Relaxed structures from a DFT study of gaseous MeNH2; name: methylamine

They can include metastable forms and fragments. An ion may have rearranged or come apart. Learned potentials proposed many of the starting structures.

The cation of the molecule with SMILES CN (1 C, 5 H and 1 N atoms, charge +1, doublet), relaxed in ωB97X-D3(BJ):
7
pbc="F F F"
C -0.584 0.009 -0.147
N 0.769 0.006 0.265
H -0.593 -0.228 -1.234
H -1.024 1 -0.028
H -1.142 -0.785 0.355
H 1.234 -0.853 0.56
H 1.34 0.851 0.229
